Relaxed point defects in Ti7GeO16 (Pc)

Each is one defect in a periodic cell, named by the atoms that it adds and removes. Nearby atoms may have rearranged, and its site needn't be the most stable one. Unless it was free, the lattice is the bulk crystal's, which may come from another functional.

One interstitial Ti atom (Ge4O64Ti29, charge +3, atomic moments summing to 0.9 μB), loosely relaxed in r2SCAN:
97
Lattice="-5.7689 0 -6.9707 0 -9.7583 0 -8.4469 0 6.9909" pbc="T T T"
O -5.876 -8.883 -5.351
O -5.868 -4.04 -5.323
Ti -4.951 -2.44 -4.746
O -6.833 -1.6 -4.594
Ge -5.226 -7.31 -4.545
O -6.875 -6.468 -4.515
O -8.119 -8.929 -3.774
O -4.557 -5.747 -3.752
O -8.098 -4.032 -3.752
O -4.563 -0.82 -3.772
Ti -6.434 -4.791 -3.474
Ti -6.473 -0.069 -3.517
O -9.056 -1.585 -2.977
O -5.563 -8.161 -2.929
O -9.075 -6.493 -2.943
O -5.484 -3.238 -2.912
O -10.088 -8.926 -1.869
O -2.994 -8.934 -1.908
O -10.06 -4.055 -1.887
O -2.958 -4.073 -1.898
O -6.506 -0.887 -1.863
O -6.534 -5.711 -1.833
Ti -9.15 -7.319 -1.304
Ti -9.118 -2.451 -1.349
Ti -2.097 -2.445 -1.295
Ti -5.626 -7.305 -1.218
Ti -2.149 -7.337 -1.234
Ge -5.669 -2.448 -1.219
O -7.519 -8.169 -1.066
O -3.948 -6.486 -1.075
O -7.447 -3.265 -1.084
O -11.101 -1.678 -1.106
O -3.98 -1.648 -1.097
O -11.138 -6.495 -1.012
O -12.276 -8.892 -0.272
O -5.221 -8.941 -0.278
O -8.759 -5.707 -0.279
O -1.642 -5.709 -0.275
O -12.321 -4.022 -0.29
O -5.194 -4.012 -0.299
O -8.763 -0.836 -0.303
O -1.66 -0.824 -0.301
Ti -10.595 -0.171 -0.156
Ti -3.547 -4.846 -0.079
Ti -10.593 -4.731 -0.135
Ti -3.567 -0.055 -0.106
Ti -7.073 -9.732 -0.033
Ti -7.087 -4.92 -0.032
Ti -0.017 -4.863 -0.022
O -2.637 -8.162 0.51
O -2.608 -3.268 0.513
O -9.696 -3.228 0.524
O -13.266 -1.616 0.516
O -6.152 -1.633 0.492
O -9.804 -8.142 0.602
O -6.148 -6.5 0.568
Ti -11.551 -7.331 0.694
O -13.322 -6.509 0.671
O -7.181 -8.873 1.6
O -10.733 -5.748 1.565
O -3.642 -5.696 1.602
O -7.173 -4.039 1.641
O -10.765 -0.819 1.616
O -3.659 -0.831 1.592
Ge -6.31 -7.312 2.237
Ti -2.791 -7.335 2.179
Ti -9.871 -2.432 2.227
Ti -6.243 -2.432 2.195
Ti -2.749 -2.431 2.184
O -11.88 -8.109 2.432
O -4.648 -8.118 2.382
O -8.054 -6.463 2.406
O -11.724 -3.293 2.409
O -4.607 -3.272 2.406
O -8.167 -1.614 2.385
Ti -9.642 -7.313 2.451
O -5.856 -5.755 3.211
O -9.437 -4.073 3.188
O -5.878 -0.823 3.188
O -9.411 -8.964 3.253
Ti -4.213 -9.713 3.396
Ti -11.344 -4.888 3.425
Ti -4.207 -4.908 3.374
Ti -7.714 -4.745 3.438
Ti -7.729 -0.116 3.428
Ti -11.346 -0.024 3.416
O -6.813 -8.167 3.918
O -10.38 -6.503 4.037
O -10.419 -1.614 4.011
O -6.83 -3.226 4.071
O -7.915 -5.675 5.098
O -7.82 -0.855 5.13
Ti -7.166 -7.317 5.478
Ge -7.044 -2.448 5.773
O -8.854 -8.167 5.878
O -8.813 -3.242 5.917
Ti -8.458 -9.756 6.966

One interstitial Ge atom (Ge5O64Ti28, charge +4), loosely relaxed in r2SCAN:
97
Lattice="-5.7689 0 -6.9707 0 -9.7583 0 -8.4469 0 6.9909" pbc="T T T"
O -5.89 -8.885 -5.344
O -5.861 -4.046 -5.326
Ti -4.95 -2.442 -4.743
O -6.83 -1.604 -4.592
Ge -5.224 -7.311 -4.544
O -6.871 -6.467 -4.519
O -8.122 -8.929 -3.769
O -4.558 -0.816 -3.779
O -4.564 -5.745 -3.739
O -8.1 -4.031 -3.746
Ti -6.435 -4.792 -3.471
Ti -6.477 -0.069 -3.515
O -9.058 -1.584 -2.972
O -5.555 -8.165 -2.931
O -9.085 -6.496 -2.934
O -5.48 -3.237 -2.917
O -10.094 -8.928 -1.858
O -2.991 -8.928 -1.925
O -10.068 -4.064 -1.872
O -2.954 -4.076 -1.895
O -6.507 -0.889 -1.861
O -6.539 -5.713 -1.832
Ti -9.103 -2.453 -1.356
Ti -9.155 -7.32 -1.299
Ti -2.108 -2.441 -1.285
Ti -5.624 -7.303 -1.225
Ti -2.155 -7.337 -1.23
Ge -5.664 -2.448 -1.223
O -7.529 -8.167 -1.06
O -3.939 -6.485 -1.081
O -7.446 -3.265 -1.085
O -11.112 -1.666 -1.1
O -3.976 -1.647 -1.1
O -11.185 -6.548 -0.943
O -5.222 -8.939 -0.279
O -8.769 -5.707 -0.275
O -1.622 -5.717 -0.273
O -12.318 -4.018 -0.286
O -5.193 -4.012 -0.3
O -8.78 -0.825 -0.296
O -1.662 -0.822 -0.303
O -12.27 -8.806 -0.233
Ti -10.59 -0.189 -0.159
Ti -3.547 -4.843 -0.079
Ti -10.587 -4.705 -0.134
Ti -3.568 -0.055 -0.102
Ti -7.064 -9.728 -0.032
Ti -0.016 -9.748 -0.009
Ti -7.089 -4.923 -0.035
O -2.629 -8.165 0.504
O -2.604 -3.269 0.513
O -9.699 -3.234 0.527
O -13.263 -1.599 0.516
O -6.153 -1.632 0.488
O -9.882 -8.091 0.634
O -6.143 -6.496 0.56
Ge -11.571 -7.323 0.708
O -13.263 -6.547 0.688
O -10.775 -5.827 1.55
O -7.189 -8.864 1.594
O -3.638 -5.697 1.605
O -7.168 -4.044 1.645
O -10.765 -0.821 1.614
O -3.659 -0.832 1.592
Ge -6.292 -7.311 2.221
Ti -2.783 -7.336 2.18
Ti -9.883 -2.436 2.248
Ti -6.235 -2.431 2.188
Ti -2.744 -2.432 2.186
O -11.882 -8.073 2.37
O -4.64 -8.122 2.379
O -8.037 -6.463 2.412
O -11.722 -3.309 2.404
O -4.605 -3.274 2.409
O -8.171 -1.625 2.383
Ti -9.602 -7.308 2.476
O -9.412 -8.96 3.238
O -5.852 -5.763 3.22
O -9.438 -4.09 3.174
O -5.883 -0.82 3.184
Ti -4.213 -9.71 3.398
Ti -11.356 -4.9 3.43
Ti -4.204 -4.912 3.365
Ti -7.702 -4.724 3.436
Ti -7.731 -0.138 3.42
Ti -11.344 -0.028 3.407
O -6.813 -8.172 3.899
O -10.363 -6.505 4.027
O -10.421 -1.608 4.008
O -6.829 -3.218 4.079
O -7.897 -5.677 5.102
O -7.811 -0.841 5.136
Ti -7.189 -7.327 5.423
Ge -7.056 -2.442 5.778
O -8.841 -8.167 5.862
O -8.813 -3.248 5.922
Ti -8.455 -4.855 6.966

One interstitial Ge atom (Ge5O64Ti28, charge +2), loosely relaxed in r2SCAN:
97
Lattice="-5.7689 0 -6.9707 0 -9.7583 0 -8.4469 0 6.9909" pbc="T T T"
O -5.9 -8.914 -5.329
O -5.81 -4.055 -5.3
Ti -4.929 -2.429 -4.722
Ge -5.208 -7.331 -4.566
O -6.8 -1.613 -4.57
O -6.848 -6.475 -4.512
O -8.093 -8.934 -3.766
O -4.536 -5.766 -3.713
O -8.05 -4.048 -3.747
O -4.54 -0.827 -3.73
Ti -6.455 -0.071 -3.482
Ti -6.389 -4.812 -3.446
O -9.01 -1.6 -2.979
O -5.563 -8.163 -2.914
O -9.054 -6.507 -2.944
O -5.457 -3.254 -2.885
O -10.083 -8.962 -1.937
O -2.964 -8.932 -1.877
O -10.017 -4.056 -1.895
O -2.928 -4.072 -1.864
O -6.511 -5.727 -1.809
O -6.483 -0.907 -1.836
Ti -9.12 -7.391 -1.296
Ti -2.042 -2.466 -1.272
Ti -9.086 -2.444 -1.342
Ti -5.589 -7.32 -1.202
Ti -2.095 -7.331 -1.193
Ge -5.645 -2.464 -1.19
O -7.467 -8.199 -1.073
O -3.909 -6.491 -1.054
O -7.423 -3.288 -1.061
O -11.059 -1.7 -1.122
O -3.955 -1.659 -1.08
O -11.08 -6.531 -0.901
O -5.195 -8.957 -0.257
O -12.291 -4.006 -0.283
O -5.166 -4.026 -0.27
O -8.729 -0.861 -0.303
O -1.618 -0.831 -0.286
O -12.207 -8.849 -0.167
O -8.738 -5.744 -0.249
O -1.583 -5.713 -0.241
Ti -10.594 -0.169 -0.152
Ti -3.513 -4.847 -0.067
Ti -10.561 -4.72 -0.141
Ti -3.538 -0.068 -0.111
Ti -7.06 -9.746 0.002
Ti -14.144 -4.905 0.041
Ti -7.081 -4.947 -0.002
Ti -14.19 -0.003 0.026
O -9.703 -8.285 0.393
O -2.612 -8.167 0.526
O -2.567 -3.277 0.531
O -9.66 -3.226 0.543
O -13.215 -1.613 0.539
O -6.134 -1.643 0.515
O -6.126 -6.518 0.589
O -13.211 -6.552 0.713
Ti -11.239 -7.307 0.962
O -10.868 -5.511 1.548
O -7.159 -8.872 1.636
O -3.609 -5.702 1.608
O -10.724 -0.815 1.636
O -3.614 -0.848 1.585
O -7.153 -4.063 1.671
Ti -2.772 -7.339 2.2
Ti -6.22 -2.469 2.219
Ti -9.835 -2.431 2.242
Ti -2.712 -2.445 2.199
Ge -6.289 -7.308 2.276
O -4.631 -8.127 2.381
O -4.57 -3.278 2.408
O -8.139 -1.614 2.408
O -11.966 -8.183 2.485
O -7.993 -6.465 2.497
O -11.7 -3.232 2.481
Ge -9.539 -7.334 2.642
O -5.806 -5.754 3.242
O -9.402 -4.065 3.222
O -5.845 -0.843 3.185
Ti -4.187 -9.743 3.367
O -9.359 -8.992 3.353
Ti -11.34 -4.879 3.435
Ti -4.158 -4.922 3.387
Ti -11.316 -0.034 3.45
Ti -7.702 -4.768 3.494
Ti -7.69 -0.115 3.452
O -6.781 -8.163 3.993
O -10.375 -1.616 4.048
O -10.321 -6.46 4.091
O -6.793 -3.231 4.081
O -7.822 -5.711 5.163
O -7.767 -0.852 5.161
Ti -7.056 -7.352 5.589
Ge -7.006 -2.449 5.783
O -8.792 -8.161 5.928
O -8.769 -3.263 5.937

One interstitial Ge atom (Ge5O64Ti28, charge +3, atomic moments summing to 0.9 μB), loosely relaxed in r2SCAN:
97
Lattice="-5.7689 0 -6.9707 0 -9.7583 0 -8.4469 0 6.9909" pbc="T T T"
O -5.854 -8.892 -5.329
O -5.834 -4.05 -5.3
Ti -4.911 -2.454 -4.72
O -6.797 -1.615 -4.566
Ge -5.205 -7.321 -4.516
O -6.847 -6.476 -4.492
O -4.524 -0.832 -3.75
O -8.086 -8.94 -3.744
O -4.522 -5.759 -3.729
O -8.065 -4.04 -3.724
Ti -6.436 -0.083 -3.493
Ti -6.4 -4.8 -3.45
O -5.537 -8.172 -2.901
O -9.041 -6.499 -2.915
O -5.442 -3.249 -2.887
O -9.026 -1.593 -2.942
O -2.956 -8.947 -1.884
O -10.03 -4.07 -1.854
O -2.913 -4.088 -1.87
O -10.044 -8.926 -1.815
O -6.498 -5.719 -1.809
O -6.468 -0.899 -1.838
Ti -9.108 -7.31 -1.273
Ti -9.078 -2.467 -1.314
Ti -2.061 -2.449 -1.268
Ti -5.589 -7.308 -1.195
Ti -2.106 -7.348 -1.228
Ge -5.63 -2.459 -1.193
O -3.9 -6.493 -1.072
O -7.407 -3.276 -1.058
O -11.065 -1.683 -1.072
O -3.941 -1.658 -1.073
O -7.484 -8.174 -1.034
O -11.094 -6.506 -0.976
O -5.184 -8.948 -0.256
O -8.717 -5.707 -0.253
O -1.603 -5.723 -0.263
O -12.281 -4.033 -0.264
O -5.154 -4.026 -0.275
O -8.728 -0.847 -0.269
O -1.626 -0.834 -0.272
O -12.237 -8.918 -0.247
Ti -3.506 -4.86 -0.051
Ti -10.554 -4.753 -0.112
Ti -10.555 -0.189 -0.115
Ti -3.536 -0.061 -0.075
Ti -7.036 -9.741 -0.012
Ti -14.195 -4.87 0.018
Ti -7.045 -4.927 0.007
Ti -14.188 -0.011 0.019
O -2.605 -8.169 0.527
O -2.572 -3.28 0.541
O -13.233 -1.631 0.541
O -6.112 -1.641 0.516
O -6.1 -6.51 0.591
O -9.659 -3.242 0.554
O -9.753 -8.104 0.71
Ti -11.549 -7.361 0.714
O -13.284 -6.507 0.7
O -7.136 -8.892 1.622
O -10.633 -5.833 1.629
O -3.607 -5.707 1.628
O -10.735 -0.844 1.644
O -3.627 -0.837 1.625
O -7.135 -4.037 1.666
Ti -2.763 -7.354 2.201
Ti -6.213 -2.425 2.225
Ti -2.719 -2.436 2.212
Ge -6.292 -7.325 2.262
Ti -9.829 -2.453 2.255
O -11.878 -8.129 2.447
O -4.617 -8.124 2.416
O -8.02 -6.471 2.411
O -11.683 -3.329 2.431
O -4.574 -3.277 2.434
O -8.134 -1.616 2.414
Ge -9.57 -7.285 2.467
O -9.385 -8.914 3.221
O -5.825 -5.764 3.23
O -9.399 -4.084 3.22
O -5.848 -0.822 3.222
Ti -4.184 -9.716 3.444
Ti -4.175 -4.914 3.393
Ti -7.717 -0.1 3.45
Ti -11.306 -0.026 3.436
Ti -11.308 -4.907 3.459
Ti -7.677 -4.759 3.464
O -6.784 -8.175 3.945
O -10.308 -6.552 4.002
O -10.371 -1.607 4.037
O -6.792 -3.232 4.097
O -7.878 -5.678 5.117
O -7.79 -0.86 5.15
Ti -7.126 -7.323 5.514
Ge -7.009 -2.455 5.795
O -8.82 -8.177 5.903
O -8.777 -3.248 5.94

O in place of one Ti atom (Ge4O65Ti27, charge -2), loosely relaxed in r2SCAN:
96
Lattice="-5.7689 0 -6.9707 0 -9.7583 0 -8.4469 0 6.9909" pbc="T T T"
O -5.823 -8.888 -5.298
O -5.829 -4.054 -5.339
Ti -4.947 -2.454 -4.752
Ge -5.013 -7.289 -4.714
O -6.85 -1.623 -4.612
O -6.783 -6.566 -4.503
O -8.128 -8.951 -3.778
O -8.094 -4.04 -3.782
O -4.541 -0.865 -3.778
O -4.533 -5.769 -3.747
Ti -6.405 -4.863 -3.453
Ti -6.515 -0.105 -3.528
O -9.078 -6.501 -2.952
O -9.084 -1.594 -2.961
O -5.446 -8.349 -2.939
O -5.507 -3.243 -2.901
O -10.167 -8.94 -1.885
O -2.931 -8.911 -1.902
O -6.641 -5.569 -1.868
O -10.061 -4.065 -1.875
O -2.94 -4.009 -1.899
O -6.558 -0.904 -1.881
O -5.327 -7.893 -1.518
Ti -9.151 -2.461 -1.287
Ti -2.071 -2.441 -1.313
Ti -9.208 -7.307 -1.234
Ti -2.184 -7.231 -1.25
Ge -5.706 -2.445 -1.198
O -7.708 -8.268 -1.09
O -3.761 -6.317 -1.069
O -11.124 -1.634 -1.08
O -4 -1.63 -1.098
O -11.097 -6.481 -1.035
O -7.488 -3.192 -1.032
O -5.249 -8.962 -0.592
O -12.343 -8.936 -0.254
O -12.288 -3.995 -0.295
O -5.207 -3.991 -0.275
O -8.811 -0.834 -0.267
O -1.663 -0.788 -0.302
O -8.784 -5.712 -0.241
O -1.577 -5.652 -0.225
Ti -7.179 -9.678 -0.074
Ti -6.96 -5.085 -0.092
Ti -10.626 -4.869 -0.066
Ti -3.53 -4.857 -0.073
Ti -3.461 -0.054 -0.127
Ti -10.676 -0.048 -0.115
Ti -14.148 -4.889 -0.002
O -2.678 -8.14 0.537
O -9.743 -3.253 0.546
O -2.594 -3.208 0.521
O -13.283 -1.62 0.521
O -6.148 -1.567 0.501
O -9.801 -8.158 0.555
O -13.262 -6.492 0.608
O -6.19 -6.472 0.705
O -7.157 -8.881 1.615
O -10.753 -5.681 1.633
O -3.614 -5.695 1.629
O -10.783 -0.824 1.614
O -3.67 -0.806 1.566
O -7.192 -4.039 1.659
Ti -9.847 -7.309 2.208
Ti -2.764 -7.313 2.221
Ti -6.318 -2.461 2.176
Ti -2.784 -2.457 2.198
Ti -9.882 -2.424 2.209
Ge -6.365 -7.305 2.314
O -11.786 -8.102 2.428
O -4.68 -8.123 2.408
O -11.726 -3.283 2.436
O -4.63 -3.268 2.41
O -8.191 -1.584 2.389
O -8.16 -6.506 2.464
O -9.436 -8.934 3.191
O -5.868 -5.734 3.248
O -9.429 -4.04 3.224
O -5.901 -0.82 3.193
Ti -11.363 -9.711 3.399
Ti -4.259 -9.729 3.403
Ti -11.31 -4.917 3.443
Ti -4.2 -4.905 3.419
Ti -7.738 -4.804 3.445
Ti -7.775 -0.035 3.432
O -6.858 -8.128 4.004
O -10.366 -6.481 4.021
O -10.411 -1.585 4.021
O -6.852 -3.226 4.07
O -7.855 -5.694 5.135
O -7.849 -0.846 5.11
Ti -7 -7.304 5.721
Ge -7.034 -2.426 5.767
O -8.8 -3.223 5.907
O -8.839 -8.138 5.952
Ti -8.418 -9.677 6.948

O in place of one Ti atom (Ge4O65Ti27, charge -4), loosely relaxed in r2SCAN:
96
Lattice="-5.7689 0 -6.9707 0 -9.7583 0 -8.4469 0 6.9909" pbc="T T T"
O -5.84 -8.946 -5.396
O -5.867 -4.018 -5.367
Ge -5.026 -7.41 -4.82
Ti -8.491 -2.48 -4.7
Ti -4.913 -2.43 -4.739
O -6.785 -6.531 -4.552
O -6.849 -1.556 -4.577
O -4.423 -5.746 -4.152
O -8.082 -8.922 -3.765
O -4.521 -0.785 -3.789
O -8.037 -4.043 -3.733
Ti -6.232 -4.883 -3.549
Ti -6.439 -0.028 -3.545
O -5.481 -8.133 -3.034
O -9.061 -6.511 -2.939
O -5.512 -3.193 -2.931
O -9.064 -1.577 -2.944
O -4.699 -5.716 -2.761
O -10.064 -8.917 -1.896
O -2.971 -8.933 -1.902
O -10.03 -4.046 -1.886
O -6.484 -0.858 -1.878
O -6.727 -5.703 -1.777
O -2.93 -4.029 -1.761
Ti -5.587 -7.209 -1.369
Ti -2.085 -7.297 -1.298
Ti -2.121 -2.497 -1.324
Ti -9.2 -2.418 -1.268
Ti -9.191 -7.336 -1.23
Ge -5.693 -2.444 -1.214
O -7.47 -8.15 -1.114
O -11.06 -6.485 -1.104
O -11.077 -1.627 -1.065
O -4.001 -1.638 -1.086
O -7.465 -3.209 -1.046
O -3.904 -6.571 -0.805
O -12.298 -8.932 -0.293
O -5.194 -8.908 -0.34
O -8.771 -5.695 -0.251
O -1.596 -5.701 -0.265
O -12.298 -4.005 -0.301
O -5.202 -4.02 -0.315
O -8.727 -0.792 -0.298
O -1.664 -0.814 -0.305
Ti -3.488 -4.791 -0.166
Ti -7.053 -9.693 -0.067
Ti -10.625 -4.847 -0.065
Ti -3.554 -0.026 -0.093
Ti -10.613 -9.742 -0.032
Ti -7.098 -4.927 -0.025
O -9.723 -8.132 0.526
O -13.287 -6.535 0.534
O -9.695 -3.255 0.528
O -13.279 -1.619 0.492
O -6.14 -1.603 0.507
O -2.595 -8.205 0.577
O -6.18 -6.489 0.582
O -2.599 -3.227 0.577
O -10.702 -5.728 1.488
O -7.142 -8.874 1.602
O -3.565 -5.659 1.646
O -7.144 -4.022 1.649
O -10.707 -0.791 1.602
O -3.646 -0.812 1.604
Ti -2.76 -7.28 2.174
Ti -6.294 -2.42 2.244
Ge -6.36 -7.287 2.277
Ti -9.932 -7.153 2.306
O -11.734 -3.122 2.316
Ti -9.959 -2.571 2.287
O -11.766 -8.141 2.371
O -4.664 -8.1 2.39
O -8.12 -6.478 2.42
O -4.6 -3.249 2.435
O -8.155 -1.588 2.403
O -9.411 -8.95 3.167
O -5.831 -5.724 3.181
O -9.302 -4.003 3.225
O -5.858 -0.792 3.197
Ti -11.286 -9.719 3.381
Ti -4.204 -9.709 3.366
Ti -4.143 -4.907 3.402
Ti -7.8 -0.04 3.385
Ti -7.732 -4.821 3.467
O -6.831 -8.115 3.977
O -10.407 -1.594 4.021
O -10.333 -6.634 4.065
O -6.787 -3.224 4.08
O -7.838 -5.703 5.126
O -7.823 -0.862 5.095
Ti -6.939 -7.334 5.7
Ge -7 -2.425 5.769
O -8.833 -8.182 5.889
O -8.787 -3.247 5.906
Ti -8.401 -4.885 6.923
Ti -8.467 -0.012 6.864

O in place of one Ti atom (Ge4O65Ti27, charge -1, atomic moments summing to 0.9 μB), loosely relaxed in r2SCAN:
96
Lattice="-5.7689 0 -6.9707 0 -9.7583 0 -8.4469 0 6.9909" pbc="T T T"
O -5.802 -8.857 -5.265
O -5.832 -4.039 -5.349
Ge -4.993 -7.223 -4.824
Ti -4.939 -2.462 -4.745
O -6.859 -1.621 -4.589
O -6.756 -6.573 -4.497
O -8.088 -8.95 -3.767
O -4.527 -5.76 -3.774
O -8.094 -4.052 -3.781
O -4.555 -0.83 -3.775
Ti -6.497 -0.147 -3.566
Ti -6.402 -4.866 -3.442
O -9.069 -6.508 -2.955
O -9.084 -1.598 -2.962
O -5.506 -3.236 -2.898
O -5.388 -8.309 -2.693
O -10.159 -8.946 -1.884
O -2.932 -8.925 -1.889
O -6.625 -5.594 -1.867
O -10.065 -4.072 -1.879
O -2.952 -4.031 -1.901
O -6.545 -0.877 -1.869
O -5.429 -7.887 -1.431
Ti -2.164 -7.246 -1.262
Ti -9.162 -2.475 -1.3
Ti -2.098 -2.457 -1.323
Ti -9.216 -7.31 -1.232
Ge -5.714 -2.437 -1.194
O -7.701 -8.268 -1.071
O -11.095 -6.477 -1.056
O -3.789 -6.382 -1.086
O -11.127 -1.632 -1.078
O -4.003 -1.627 -1.091
O -7.49 -3.194 -1.047
O -5.236 -8.892 -0.508
O -12.345 -8.91 -0.253
O -12.297 -3.986 -0.307
O -5.205 -3.996 -0.285
O -8.824 -0.845 -0.259
O -1.645 -0.808 -0.288
O -8.785 -5.715 -0.247
O -1.592 -5.661 -0.241
Ti -7.214 -9.711 -0.059
Ti -6.975 -5.08 -0.087
Ti -10.641 -4.867 -0.074
Ti -3.555 -4.897 -0.091
Ti -3.395 -0.079 -0.12
Ti -10.692 -0.044 -0.12
Ti -14.161 -9.664 -0.013
O -2.646 -8.153 0.539
O -13.252 -6.448 0.548
O -9.748 -3.258 0.54
O -2.611 -3.236 0.515
O -13.289 -1.611 0.528
O -6.154 -1.574 0.503
O -9.811 -8.16 0.554
O -6.183 -6.471 0.696
O -7.16 -8.885 1.613
O -10.754 -5.687 1.623
O -3.607 -5.709 1.622
O -7.191 -4.038 1.648
O -10.786 -0.821 1.617
O -3.653 -0.813 1.576
Ti -9.835 -7.302 2.207
Ti -2.751 -7.318 2.219
Ti -6.324 -2.458 2.181
Ti -2.816 -2.496 2.194
Ti -9.877 -2.426 2.202
Ge -6.352 -7.319 2.302
O -4.658 -8.127 2.406
O -8.154 -6.504 2.446
O -11.727 -3.276 2.432
O -4.633 -3.273 2.411
O -8.19 -1.579 2.391
O -11.826 -8.092 2.463
O -9.443 -8.931 3.188
O -5.87 -5.741 3.235
O -9.432 -4.038 3.216
O -5.899 -0.818 3.193
Ti -11.344 -9.718 3.386
Ti -4.252 -9.739 3.401
Ti -11.3 -4.916 3.424
Ti -4.194 -4.92 3.417
Ti -7.738 -4.794 3.432
Ti -7.774 -0.031 3.436
O -6.858 -8.126 3.993
O -10.362 -6.48 4.015
O -10.423 -1.59 4.023
O -6.858 -3.222 4.067
O -7.867 -5.68 5.114
O -7.846 -0.835 5.118
Ti -7.003 -7.281 5.686
Ge -7.035 -2.416 5.762
O -8.836 -8.144 5.944
O -8.81 -3.212 5.9
Ti -8.412 -4.847 6.943

O in place of one Ti atom (Ge4O65Ti27, charge -3, atomic moments summing to 0.9 μB), loosely relaxed in r2SCAN:
96
Lattice="-5.7689 0 -6.9707 0 -9.7583 0 -8.4469 0 6.9909" pbc="T T T"
O -5.85 -8.951 -5.395
O -5.835 -4.095 -5.292
Ge -5.034 -7.425 -4.819
Ti -4.898 -2.464 -4.717
O -6.862 -1.573 -4.576
O -6.743 -6.486 -4.52
O -4.271 -5.808 -4.088
O -8.083 -8.913 -3.772
O -4.523 -0.804 -3.788
O -8.094 -3.995 -3.727
Ti -6.442 -0.044 -3.557
Ti -6.505 -4.77 -3.506
O -5.471 -8.136 -3.039
O -9.082 -1.566 -2.955
O -9.054 -6.482 -2.945
O -5.534 -3.213 -2.911
O -4.598 -5.726 -2.818
O -10.068 -8.91 -1.894
O -2.959 -8.93 -1.909
O -10.037 -4.041 -1.904
O -6.484 -0.852 -1.879
O -6.659 -5.687 -1.819
O -2.921 -4.025 -1.756
Ti -5.583 -7.242 -1.367
Ti -2.053 -7.291 -1.304
Ti -2.101 -2.497 -1.33
Ti -9.215 -2.417 -1.284
Ti -9.183 -7.324 -1.232
Ge -5.695 -2.431 -1.201
O -7.468 -8.138 -1.112
O -11.052 -6.487 -1.104
O -7.47 -3.215 -1.053
O -11.079 -1.634 -1.062
O -4 -1.632 -1.078
O -3.9 -6.553 -0.864
O -12.295 -8.945 -0.293
O -5.191 -8.899 -0.35
O -8.746 -5.686 -0.281
O -1.596 -5.701 -0.253
O -12.298 -4.014 -0.29
O -5.205 -4.015 -0.312
O -8.733 -0.794 -0.304
O -1.661 -0.817 -0.303
Ti -3.536 -9.753 -0.155
Ti -3.484 -4.786 -0.166
Ti -7.069 -9.699 -0.067
Ti -10.62 -4.846 -0.077
Ti -10.613 -9.746 -0.031
Ti -14.161 -4.91 -0.021
Ti -7.081 -4.903 -0.003
O -9.717 -8.131 0.519
O -9.694 -3.258 0.527
O -13.281 -1.639 0.511
O -6.157 -1.602 0.51
O -2.602 -8.183 0.572
O -13.27 -6.541 0.552
O -6.173 -6.482 0.572
O -2.595 -3.231 0.589
O -10.676 -5.73 1.482
O -7.142 -8.878 1.599
O -3.565 -5.65 1.646
O -7.16 -4.03 1.648
O -10.71 -0.803 1.602
O -3.659 -0.785 1.583
Ti -2.746 -7.27 2.176
Ti -2.799 -2.356 2.202
Ge -6.366 -7.297 2.26
Ti -9.92 -7.172 2.298
O -11.726 -3.149 2.337
Ti -9.949 -2.579 2.28
Ti -6.309 -2.409 2.258
O -11.762 -8.153 2.365
O -4.655 -8.083 2.388
O -8.12 -6.483 2.418
O -4.621 -3.244 2.421
O -8.159 -1.593 2.409
O -9.409 -8.957 3.169
O -5.852 -5.739 3.179
O -9.313 -4.019 3.235
O -5.858 -0.791 3.194
Ti -11.282 -9.735 3.36
Ti -4.215 -9.68 3.385
Ti -4.21 -4.913 3.389
Ti -7.801 -0.042 3.401
Ti -7.748 -4.831 3.483
O -6.828 -8.118 3.973
O -10.402 -1.601 4.02
O -10.322 -6.627 4.059
O -6.797 -3.233 4.085
O -7.839 -5.716 5.143
O -7.824 -0.875 5.101
Ti -6.934 -7.349 5.701
Ge -7.003 -2.435 5.781
O -8.824 -8.193 5.888
O -8.784 -3.264 5.931
Ti -8.452 -0.027 6.874
